Relaxed point defects in Gd2Si2O7 (P21/c)

Each is one defect in a periodic cell, named by the atoms that it adds and removes. Nearby atoms may have rearranged, and its site needn't be the most stable one. Unless it was free, the lattice is the bulk crystal's, which may come from another functional.

One interstitial H atom (Gd8HO28Si8, net moment 0.1 μB), relaxed in r2SCAN with the lattice free:
45
Lattice="6.5753 -0.0086 0.0283 -0.0088 6.6595 0.0698 9.2461 13.4317 12.2251" pbc="T T T"
O 3.766 1.451 0.41
O 1.262 3.287 0.614
O 5.352 5.977 0.604
Si 2.273 4.499 1.038
Si 4.745 7.194 1.448
Gd 5.84 4.052 1.742
O 3.497 3.939 1.912
O 7.949 5.514 1.944
Gd 1.658 7.861 1.914
O 5.871 8.171 2.121
O 3.766 6.75 2.663
O 7.318 10.081 3.657
Gd 9.426 4.707 4.058
O 5.281 4.937 4.115
O 7.698 7.298 4.204
O 3.277 8.962 4.305
Gd 5.327 7.471 4.471
Si 6.397 10.619 4.86
Si 8.905 7.887 5.088
O 9.888 6.651 5.549
O 5.689 9.457 5.744
O 7.431 11.488 5.828
H 11.004 10.182 6.246
O 8.351 8.607 6.492
O 10.123 10.609 6.574
O 5.902 13.476 6.767
Si 6.878 12.231 7.216
Si 9.356 9.442 7.481
Gd 10.468 12.692 7.874
O 12.469 11.181 7.998
O 8.092 12.8 8.107
O 10.482 15.159 8.219
Gd 6.314 15.474 8.178
O 8.459 10.068 8.635
O 12.023 13.399 9.652
O 9.915 11.986 10.199
Gd 14.133 12.308 10.415
O 7.867 14.638 10.375
O 12.287 16.194 10.38
Gd 9.944 16.099 10.598
Si 11.045 12.961 10.87
Si 13.516 15.649 11.258
O 10.444 14.174 11.723
O 14.515 16.87 11.693
O 12.027 18.694 11.893

One interstitial F atom (FGd16O56Si16, net moment 1 μB), relaxed in r2SCAN with the lattice free:
89
Lattice="6.596 6.7107 0.0571 6.5735 -6.6884 0.0141 17.0488 -0.0094 -11.8905" pbc="T T T"
O 20.896 1.494 -11.562
O 22.412 -0.686 -11.481
O 27.418 1.492 -11.428
O 24.9 -3.364 -11.263
O 22.406 6.018 -11.297
O 24.92 3.314 -11.204
Si 19.318 -2.148 -10.834
Si 25.892 -2.133 -10.821
Si 21.847 0.536 -10.603
Si 21.802 -6.137 -10.518
Gd 22.894 -2.559 -10.239
Gd 22.899 4.115 -10.183
O 18.36 -1.1 -10.068
O 20.538 -2.726 -9.959
O 24.945 -1.077 -10.041
Gd 18.747 1.237 -9.993
O 20.541 3.986 -9.96
Gd 25.32 1.229 -9.934
O 16.363 1.519 -9.863
O 22.977 1.484 -9.881
O 20.862 0.089 -9.402
O 14.244 0.101 -9.329
O 17.852 -3.297 -8.479
O 17.886 3.436 -8.462
O 15.75 -1.862 -7.933
O 22.345 -1.841 -7.904
O 18.141 -6.081 -7.778
Gd 13.375 -2.191 -7.765
O 18.145 0.623 -7.813
Gd 19.993 -2.2 -7.716
O 13.721 2.185 -7.654
O 20.336 2.183 -7.726
Gd 15.78 0.723 -7.55
Gd 22.38 0.742 -7.53
Si 16.9 -2.818 -7.262
Si 16.908 3.873 -7.248
Si 12.778 1.128 -6.866
Si 19.378 1.144 -6.923
O 13.776 -0.111 -6.454
O 20.377 -0.107 -6.526
O 16.297 -4.036 -6.41
O 17.917 -1.849 -6.372
O 16.287 2.638 -6.434
O 11.3 -1.919 -6.349
O 18.832 1.884 -5.555
O 13.756 -2.727 -5.533
O 12.246 1.855 -5.461
O 9.859 0.064 -5.361
O 13.825 4.018 -5.429
O 16.379 0.076 -5.349
Si 17.459 -1.101 -4.966
Si 10.799 -1.208 -4.936
Si 13.322 -3.996 -4.625
Si 13.249 2.81 -4.542
Gd 7.822 -0.782 -4.335
O 9.797 -2.261 -4.226
Gd 14.4 -0.866 -4.228
O 7.803 1.536 -4.194
O 16.612 -2.179 -4.147
Gd 10.072 2.207 -4.1
Gd 16.703 2.157 -4.145
O 12.076 6.146 -4.061
O 12.037 -0.798 -3.991
O 14.399 1.85 -3.876
O 12.218 -3.684 -3.384
F 14.553 -2.972 -3.328
O 12.344 3.321 -3.3
O 9.383 -0.048 -2.497
O 15.963 -0.082 -2.444
O 7.24 -1.433 -1.975
O 9.656 -3.92 -1.921
Gd 4.856 -1.301 -1.95
O 13.727 -1.261 -1.773
O 5.322 1.249 -1.843
O 9.713 2.748 -1.818
Gd 11.461 -1.05 -1.699
O 11.905 1.177 -1.666
Gd 7.32 -4.031 -1.601
Gd 7.361 2.716 -1.473
Si 8.379 -0.469 -1.294
Si 8.407 6.269 -1.205
Si 4.308 2.289 -1.035
Si 10.924 2.219 -0.921
O 5.295 -3.236 -0.555
O 5.292 3.509 -0.568
O 7.894 -5.862 -0.398
O 2.78 -1.443 -0.355
O 7.821 0.77 -0.439
O 9.362 -1.405 -0.331

One interstitial Fe atom (FeGd16O56Si16, net moment 2 μB), relaxed in r2SCAN with the lattice free:
89
Lattice="6.5679 6.6924 0.0238 6.591 -6.7152 0.0114 17.0681 -0.0404 -11.9663" pbc="T T T"
O 20.837 1.42 -11.562
O 27.401 1.448 -11.493
O 22.424 -0.744 -11.44
O 22.38 5.935 -11.402
O 24.942 -3.495 -11.328
O 24.938 3.218 -11.348
Si 19.355 -2.225 -10.954
Si 25.928 -2.246 -10.909
Si 21.822 -6.219 -10.599
Si 21.822 0.486 -10.609
Gd 22.931 -2.654 -10.301
Gd 22.924 4.037 -10.282
O 18.394 -1.182 -10.173
O 24.962 -1.187 -10.156
O 20.579 -2.751 -10.055
Gd 18.732 1.125 -10.129
Gd 25.318 1.118 -10.111
O 20.561 3.941 -10.024
O 16.384 1.448 -9.94
O 22.961 1.453 -9.93
O 20.85 0.044 -9.391
O 14.251 0.057 -9.398
O 17.905 -3.275 -8.509
O 17.888 3.405 -8.511
O 15.789 -1.863 -7.973
O 22.367 -1.894 -7.972
O 18.206 -6.103 -7.892
O 18.199 0.577 -7.883
Gd 13.433 -2.192 -7.816
Gd 20.009 -2.161 -7.847
O 13.804 2.219 -7.789
O 20.364 2.201 -7.756
Gd 15.835 0.714 -7.617
Gd 22.415 0.707 -7.605
Si 16.931 -2.826 -7.301
Si 16.907 3.847 -7.305
Si 19.413 1.141 -6.991
Si 12.848 1.162 -7.028
O 13.818 -0.082 -6.559
O 16.326 -4.07 -6.486
O 20.416 -0.082 -6.548
O 16.321 2.613 -6.466
O 11.32 -1.912 -6.373
O 17.912 -1.902 -6.337
O 12.312 1.929 -5.652
O 18.867 1.853 -5.595
O 13.886 -2.694 -5.475
O 13.852 4.134 -5.526
O 9.833 0.078 -5.395
O 16.423 0.079 -5.38
Si 10.761 -1.209 -4.985
Si 17.412 -1.155 -4.945
Si 13.297 2.89 -4.71
Si 13.268 -3.916 -4.643
Gd 14.431 -0.783 -4.329
Gd 7.81 -0.703 -4.325
O 9.782 -2.251 -4.246
O 16.454 -2.201 -4.168
Gd 10.107 2.248 -4.2
O 12.031 -0.791 -4.082
Gd 16.776 2.156 -4.136
O 7.811 1.826 -3.966
O 14.428 1.903 -4.039
O 12.035 6.078 -4.044
O 12.286 -3.495 -3.43
Fe 12.5 0.965 -3.365
O 12.333 3.223 -3.431
O 9.398 -0.127 -2.527
O 15.938 -0.106 -2.508
O 7.251 -1.48 -1.993
O 9.693 -3.986 -1.895
O 13.866 -1.622 -1.907
O 9.655 2.709 -1.883
Gd 4.897 -1.155 -1.807
Gd 11.502 -1.235 -1.747
O 5.273 1.12 -1.737
Gd 7.368 -4.072 -1.61
Gd 7.293 2.608 -1.614
O 11.826 1.089 -1.544
Si 8.412 -0.541 -1.312
Si 8.368 6.156 -1.308
Si 4.304 2.177 -0.992
Si 10.844 2.22 -0.925
O 5.281 -3.234 -0.572
O 7.83 -6.019 -0.456
O 7.837 0.701 -0.473
O 5.29 3.413 -0.544
O 2.819 -1.448 -0.372
O 9.373 -1.494 -0.35

One interstitial C atom (CGd16O56Si16), relaxed in r2SCAN with the lattice free:
89
Lattice="6.5163 6.6344 0.1031 6.6483 -6.7639 0.0018 17.0118 -0.2589 -11.8289" pbc="T T T"
O 20.832 1.157 -11.391
O 22.398 -1.011 -11.285
O 27.407 1.073 -11.302
O 24.925 -3.735 -11.216
O 24.875 2.953 -11.186
O 22.313 5.662 -11.229
Si 19.335 -2.436 -10.861
Si 25.912 -2.502 -10.776
Si 21.868 -6.516 -10.47
Si 21.806 0.217 -10.436
Gd 22.931 -2.937 -10.147
O 18.385 -1.377 -10.091
Gd 22.877 3.757 -10.113
O 20.566 -2.983 -9.985
O 24.951 -1.445 -10.013
Gd 18.724 0.945 -9.969
Gd 25.292 0.867 -9.945
O 20.49 3.692 -9.916
O 16.364 1.213 -9.808
O 22.946 1.18 -9.767
O 14.241 -0.192 -9.263
O 20.833 -0.238 -9.23
O 17.925 -3.505 -8.42
O 17.841 3.168 -8.367
O 15.802 -2.123 -7.9
O 18.221 -6.316 -7.812
Gd 13.442 -2.356 -7.77
O 22.375 -2.202 -7.846
O 18.159 0.358 -7.753
Gd 20.019 -2.402 -7.744
O 20.333 1.947 -7.661
O 13.754 2.036 -7.722
Gd 15.817 0.49 -7.496
Gd 22.39 0.46 -7.43
Si 16.941 -3.082 -7.202
Si 16.861 3.6 -7.151
Si 19.381 0.91 -6.864
Si 12.807 0.989 -6.941
O 13.78 -0.262 -6.504
O 16.383 -4.324 -6.361
O 20.36 -0.337 -6.428
O 11.32 -2.108 -6.283
O 17.91 -2.123 -6.25
O 16.293 2.358 -6.311
O 13.9 -2.809 -5.528
O 18.87 1.643 -5.468
O 12.328 1.684 -5.507
O 9.74 -0.205 -5.376
O 13.845 3.891 -5.441
O 16.327 -0.205 -5.277
Si 10.732 -1.424 -4.903
Si 17.364 -1.4 -4.871
Si 13.407 -4.072 -4.65
Si 13.313 2.651 -4.579
Gd 7.728 -0.858 -4.315
Gd 14.18 -0.798 -4.252
O 9.821 -2.475 -4.104
C 16.437 -2.824 -4.01
O 11.881 -0.739 -3.99
O 7.836 1.628 -4.001
Gd 16.811 1.876 -3.953
Gd 10.368 1.596 -3.885
O 14.45 1.676 -3.9
O 11.896 5.902 -3.923
O 12.463 -3.566 -3.425
O 15.337 -2.597 -3.436
O 12.398 3.093 -3.326
O 9.382 -0.198 -2.536
O 15.955 -0.184 -2.478
O 7.252 -1.525 -1.947
O 9.758 -4.039 -1.834
O 13.735 -1.449 -1.829
O 5.248 1.098 -1.767
O 9.694 2.532 -1.758
Gd 11.464 -1.337 -1.698
Gd 4.934 -1.16 -1.721
O 11.834 0.995 -1.686
Gd 7.386 2.654 -1.673
Gd 7.394 -4.095 -1.637
Si 8.401 -0.557 -1.294
Si 8.33 6.186 -1.243
Si 4.33 2.156 -0.958
Si 10.919 2.056 -0.865
O 5.375 -3.326 -0.559
O 7.944 -5.97 -0.473
O 7.83 0.694 -0.482
O 5.323 3.383 -0.528
O 2.811 -1.448 -0.449
O 9.394 -1.498 -0.347

One interstitial S atom (Gd16O56SSi16), relaxed in r2SCAN with the lattice free:
89
Lattice="6.617 6.8153 0.02 6.5451 -6.7449 0.0176 17.0699 0.0894 -11.9243" pbc="T T T"
O 22.324 -0.652 -11.514
O 27.421 1.624 -11.516
O 20.829 1.663 -11.481
O 22.48 6.261 -11.397
O 24.962 -3.329 -11.315
O 24.935 3.454 -11.308
Si 19.317 -2.129 -10.872
Si 25.905 -2.046 -10.887
Si 21.794 -6.092 -10.554
Si 21.815 0.595 -10.648
Gd 22.915 -2.485 -10.306
Gd 22.934 4.364 -10.261
O 18.384 -1.06 -10.09
O 24.911 -1.003 -10.149
Gd 25.281 1.313 -10.104
O 20.553 -2.671 -10
Gd 18.756 1.302 -10.046
O 20.583 4.2 -9.992
O 22.98 1.508 -9.94
O 16.386 1.62 -9.889
O 14.272 0.194 -9.369
O 20.84 0.167 -9.415
O 17.861 -3.295 -8.566
O 17.945 3.592 -8.514
O 15.758 -1.861 -7.982
O 22.355 -1.771 -7.943
O 18.183 -6.049 -7.848
Gd 13.426 -2.113 -7.793
Gd 20.012 -2.11 -7.776
O 18.201 0.769 -7.809
O 20.397 2.34 -7.757
O 13.82 2.334 -7.709
Gd 22.414 0.834 -7.631
Gd 15.836 0.863 -7.59
Si 16.895 -2.857 -7.35
Si 16.967 4.019 -7.302
Si 12.855 1.258 -6.981
Si 19.451 1.304 -6.945
O 16.328 -4.075 -6.478
O 13.847 0.024 -6.537
O 20.422 0.04 -6.533
O 16.391 2.771 -6.469
O 11.328 -1.854 -6.363
O 17.878 -1.889 -6.442
O 12.342 1.995 -5.576
O 18.977 2.081 -5.553
O 13.882 -2.515 -5.499
O 9.824 0.122 -5.412
O 16.424 0.136 -5.387
O 13.935 4.163 -5.45
Si 17.366 -1.156 -5.063
Si 10.824 -1.105 -4.973
Si 13.339 -3.76 -4.635
Si 13.338 2.927 -4.625
Gd 7.832 -0.709 -4.325
Gd 14.373 -0.627 -4.298
O 12.158 5.947 -4.287
O 9.883 -2.159 -4.183
O 16.483 -2.187 -4.175
Gd 10.26 2.176 -4.194
Gd 16.826 2.36 -4.177
O 12.026 -0.518 -4.082
O 14.483 1.962 -3.956
O 8.012 2.113 -4.012
O 12.388 -3.302 -3.403
O 12.353 3.316 -3.385
S 5.543 0.632 -2.812
O 15.866 -0.107 -2.507
O 9.301 -0.049 -2.543
Gd 4.689 -1.714 -2.058
O 7.294 -1.646 -1.95
O 9.683 -3.999 -1.906
O 13.768 -1.425 -1.896
O 9.803 2.876 -1.903
Gd 11.437 -1.096 -1.814
O 11.854 1.149 -1.78
Gd 7.356 -4.11 -1.612
Gd 7.439 2.812 -1.632
O 5.529 1.568 -1.375
Si 8.327 -0.525 -1.322
Si 8.391 6.274 -1.264
Si 10.939 2.194 -0.976
Si 4.272 2.457 -0.844
O 5.334 -3.409 -0.541
O 7.841 0.772 -0.504
O 5.168 3.744 -0.459
O 7.807 -6.017 -0.428
O 2.743 -1.527 -0.368
O 9.368 -1.402 -0.351

One interstitial Al atom (AlGd16O56Si16, net moment 0.1 μB), relaxed in r2SCAN with the lattice free:
89
Lattice="6.4838 6.6897 0.1212 6.6816 -6.8827 -0.1642 17.1483 -0.5068 -12.2179" pbc="T T T"
O 20.764 0.819 -11.837
O 25.104 -4.215 -11.696
O 27.433 1.003 -11.705
O 22.489 -1.172 -11.587
O 25.012 2.625 -11.594
Si 26.075 -2.929 -11.333
Si 19.509 -2.804 -11.31
O 16.291 -0.52 -11.074
Si 21.774 0.011 -10.783
Si 21.862 -6.381 -10.653
O 25.104 -1.83 -10.639
O 18.522 -1.713 -10.648
Gd 23.071 -3.108 -10.536
Gd 25.21 0.446 -10.48
Gd 22.981 3.621 -10.549
O 20.706 -3.216 -10.339
Gd 18.633 0.543 -10.314
O 20.659 3.596 -10.251
O 22.895 1.037 -10.152
O 16.162 1.542 -9.732
O 20.783 -0.382 -9.568
O 14.146 -0.191 -9.492
O 17.931 -3.552 -8.756
O 17.949 3.219 -8.559
O 18.273 -6.48 -8.264
O 22.441 -2.347 -8.234
Gd 20.112 -2.648 -8.077
Gd 13.536 -2.522 -8.07
O 15.831 -2.137 -8.138
O 18.185 0.253 -8.081
O 20.392 1.834 -7.905
Gd 22.408 0.404 -7.791
O 13.82 1.962 -7.793
Gd 15.809 0.451 -7.637
Si 16.975 -3.128 -7.522
Si 16.921 3.61 -7.38
Si 19.427 0.761 -7.177
Si 12.809 0.88 -7.154
O 20.412 -0.494 -6.766
O 16.414 -4.413 -6.719
O 13.776 -0.393 -6.727
O 11.371 -2.102 -6.553
O 17.968 -2.247 -6.523
O 16.383 2.346 -6.533
O 13.894 -3.025 -5.724
O 18.901 1.44 -5.749
O 12.282 1.572 -5.726
O 9.828 -0.144 -5.559
O 16.441 -0.303 -5.524
O 13.829 3.783 -5.549
Si 10.824 -1.386 -5.188
Si 17.429 -1.569 -5.112
Si 13.358 -4.293 -4.901
Si 13.279 2.49 -4.765
Gd 14.391 -1.145 -4.57
Gd 7.811 -0.992 -4.522
O 16.442 -2.629 -4.406
O 9.892 -2.485 -4.405
Gd 16.75 1.723 -4.287
O 12.048 -0.963 -4.227
Gd 10.169 1.972 -4.23
O 14.443 1.541 -4.106
O 7.825 1.669 -4.022
O 11.962 5.833 -4.026
O 12.343 -3.869 -3.692
O 12.321 2.895 -3.514
O 16.107 -0.38 -2.737
O 9.469 -0.346 -2.727
Gd 11.19 -2.179 -2.405
O 14.117 -2.044 -2.386
O 9.829 -4.236 -2.096
O 7.334 -1.681 -2.139
O 9.695 2.526 -1.919
Gd 7.408 -4.151 -1.844
Gd 5.012 -1.218 -1.846
O 5.282 0.991 -1.729
Gd 7.326 2.467 -1.667
Si 8.513 -0.722 -1.484
Si 8.426 5.897 -1.472
O 11.983 1.167 -1.409
O 7.811 -6.475 -0.984
Si 4.284 1.996 -0.964
Si 10.861 2.213 -0.881
Al 12.553 -0.359 -0.673
O 5.33 -3.206 -0.619
O 9.432 -1.757 -0.557
O 7.918 0.503 -0.641
O 2.897 -1.612 -0.524
O 5.274 3.215 -0.521
